Relaxed surfaces of ZnHgSn2P4 (I-42m)

Miller indices refer to the conventional cell with roughly a = 5.8 Å, c = 11.5 Å. A slab's termination, or an adsorbate's site, needn't be the most stable one. Unless it was free, the lattice is the bulk crystal's, which may come from another functional.

A (001) slab (6 Hg, 24 P, 12 Sn and 6 Zn atoms), relaxed in r2SCAN with the first 28 atoms held:
48
Lattice="8.1379 0 0 0 8.1379 0 0 0 31.6051" pbc="T T F"
P 0 1.927 11.539
P 4.069 2.142 11.539
P 4.069 5.996 11.539
P 0 6.211 11.539
Zn 0 0 12.915
Hg 4.069 0 12.915
Hg 0 4.069 12.915
Zn 4.069 4.069 12.915
P 1.927 0 14.291
P 6.211 0 14.291
P 2.142 4.069 14.291
P 5.996 4.069 14.291
Sn 2.034 2.034 15.803
Sn 6.103 2.034 15.803
Sn 2.034 6.103 15.803
Sn 6.103 6.103 15.803
P 4.069 1.927 17.314
P 0 2.142 17.314
P 0 5.996 17.314
P 4.069 6.211 17.314
Hg 0 0 18.69
Zn 4.069 0 18.69
Zn 0 4.069 18.69
Hg 4.069 4.069 18.69
P 2.142 0 20.066
P 5.996 0 20.066
P 1.927 4.069 20.066
P 6.211 4.069 20.066
Hg 0 0 5.304
Zn 4.069 0 8.261
P 1.861 0 8.44
P 6.276 0 8.44
P 1.115 4.069 8.506
P 7.022 4.069 8.506
Sn 1.953 2.053 10.004
Sn 6.185 2.053 10.004
Sn 1.953 6.085 10.004
Sn 6.185 6.085 10.004
Sn 2.031 2 21.59
Sn 6.107 2 21.59
Sn 2.031 6.138 21.59
Sn 6.107 6.138 21.59
P 0 1.687 23.167
P 4.069 1.862 23.163
P 4.069 6.275 23.163
P 0 6.45 23.167
Zn 4.069 4.069 23.331
Hg 0 4.069 23.506

A (100) slab (4 Hg, 16 P, 8 Sn and 4 Zn atoms), relaxed in r2SCAN:
32
Lattice="5.7543 0 0 0 11.5501 0 0 0 25.6363" pbc="T T F"
P 3.621 0.709 7.598
P 2.134 10.842 7.598
Sn 2.385 3.023 8.152
Sn 3.369 8.527 8.152
Zn 0 0 8.603
Hg 0 5.775 9.274
P 1.29 1.464 9.918
P 4.062 4.177 9.899
P 1.692 7.373 9.899
P 4.464 10.086 9.918
Hg 2.877 0 11.32
Zn 2.877 5.775 11.263
Sn 5.624 2.853 11.432
Sn 0.13 8.697 11.432
P 1.442 4.437 12.664
P 4.312 7.113 12.664
P 4.319 1.338 12.972
P 1.435 10.212 12.972
Sn 2.747 2.922 14.204
Sn 3.007 8.628 14.204
Hg 0 5.775 14.316
Zn 0 0 14.373
P 1.185 1.598 15.737
P 4.167 4.311 15.719
P 1.587 7.239 15.719
P 4.569 9.952 15.737
Hg 2.877 0 16.362
Zn 2.877 5.775 17.033
Sn 5.263 2.752 17.484
Sn 0.492 8.798 17.484
P 0.743 5.066 18.038
P 5.011 6.484 18.038

A (001) slab (3 Hg, 12 P, 6 Sn and 3 Zn atoms), relaxed in r2SCAN with the first 12 atoms held:
24
Lattice="5.7543 0 0 0 5.7543 0 0 0 30.2292" pbc="T T F"
P 4.392 1.362 11.539
P 1.362 4.392 11.539
Zn 0 0 12.915
Hg 2.877 2.877 12.915
P 1.362 1.362 14.291
P 4.392 4.392 14.291
Sn 2.877 0 15.803
Sn 0 2.877 15.803
P 4.24 1.515 17.314
P 1.515 4.24 17.314
Hg 0 0 18.69
Zn 2.877 2.877 18.69
Hg 0 0 5.315
Zn 2.877 2.877 8.199
P 1.318 1.318 8.441
P 4.436 4.436 8.441
Sn 2.877 0 10.019
Sn 0 2.877 10.019
P 1.554 1.554 20.054
P 4.2 4.2 20.054
Sn 2.877 0 21.581
Sn 0 2.877 21.581
P 4.966 0.788 23.047
P 0.788 4.966 23.047

A (114) slab (5 Hg, 20 P, 10 Sn and 5 Zn atoms), relaxed in r2SCAN with the first 16 atoms held:
40
Lattice="8.1379 0 0 4.0689 9.9788 0 0 0 25.0498" pbc="T T F"
Sn 2.034 3.33 10.79
Sn 6.103 3.33 10.79
P 6.211 5.864 10.845
P 10.065 5.864 10.845
P 4.069 9.204 11.85
Hg 4.069 6.66 11.967
Zn 8.138 6.66 11.967
P 8.138 9.028 11.974
Sn 2.034 0.012 13.145
Sn 6.103 0.012 13.145
P 2.142 2.546 13.2
P 5.996 2.546 13.2
P 8.138 5.885 14.204
Zn 4.069 3.342 14.322
Hg 8.138 3.342 14.322
P 4.069 5.71 14.329
P 8.138 6.124 6.944
P 4.069 5.949 6.999
Hg 8.138 3.956 7.933
Zn 4.069 4.025 8.052
P 5.951 9.253 8.229
P 10.325 9.253 8.229
Sn 6.077 6.793 8.391
Sn 10.199 6.793 8.391
Hg 8.138 9.618 9.44
Zn 4.069 9.782 9.549
P 8.138 2.246 9.647
P 4.069 2.387 9.554
Sn 6.178 6.586 15.572
Sn 10.097 6.586 15.572
P 6.061 9.167 15.585
P 10.215 9.167 15.585
Zn 8.138 0.158 16.213
Hg 4.069 0.46 16.32
P 8.138 2.384 16.691
P 4.069 2.906 16.715
P 7.041 5.999 17.942
P 9.235 5.999 17.942
Sn 1.893 3.415 18.082
Sn 6.245 3.415 18.082

A (103) slab (8 Hg, 32 P, 16 Sn and 8 Zn atoms), relaxed in r2SCAN:
64
Lattice="5.7543 0 0 0 20.7705 0 0 0 27.0795" pbc="T T F"
P 4.089 1.994 7.194
Sn 0.041 4.085 7.392
Zn 5.663 0.617 7.862
P 4.002 5.917 7.995
P 2.138 11.736 8.043
P 1.28 16.067 8.128
Sn 2.683 14.128 8.688
P 3.717 10.421 8.862
Hg 2.58 17.956 9.007
P 1.501 20.339 9.048
Hg 5.643 7.205 9.095
Sn 2.936 1.756 9.397
P 1.42 3.721 9.744
Sn 0.019 11.838 9.706
Zn 2.977 5.501 10.071
P 4.652 14.069 10.138
Zn 0.177 16.061 10.278
P 4.465 17.89 10.683
P 1.609 7.488 10.789
Sn 0.008 20.051 11.085
Sn 2.857 9.648 11.211
P 4.282 1.269 11.517
Hg 0.073 3.347 11.807
P 1.33 11.54 11.847
Hg 2.919 13.524 12.04
P 4.203 5.27 12.159
P 1.464 15.625 12.242
Sn 2.972 17.595 12.742
Sn 0.021 7.177 12.783
P 1.563 19.703 13.072
P 4.377 9.271 13.206
Zn 2.855 0.904 13.344
Zn 5.732 11.121 13.736
P 1.5 2.755 13.873
P 4.44 13.093 14.007
Sn 2.898 4.849 14.297
Sn 0.095 15.201 14.337
P 4.341 17.171 14.838
P 1.326 6.756 14.92
Hg 0.042 19.272 15.039
P 4.207 0.486 15.232
Hg 2.95 8.679 15.273
P 1.404 10.756 15.563
Sn 5.734 2.377 15.868
Sn 2.886 12.745 15.994
P 4.486 4.538 16.29
P 1.588 14.906 16.397
Zn 3.054 16.735 16.801
P 1.775 18.727 16.941
Zn 0.1 6.525 17.009
P 4.297 8.304 17.335
Sn 2.896 0.187 17.374
Sn 0.059 10.27 17.683
Hg 2.766 4.821 17.985
P 4.378 12.457 18.032
Hg 5.457 14.84 18.072
P 0.84 1.604 18.217
Sn 5.561 18.668 18.391
P 5.015 0.289 19.037
P 4.157 16.729 18.951
P 1.124 6.108 19.084
Zn 2.786 11.409 19.217
Sn 2.918 7.94 19.687
P 1.212 10.031 19.886
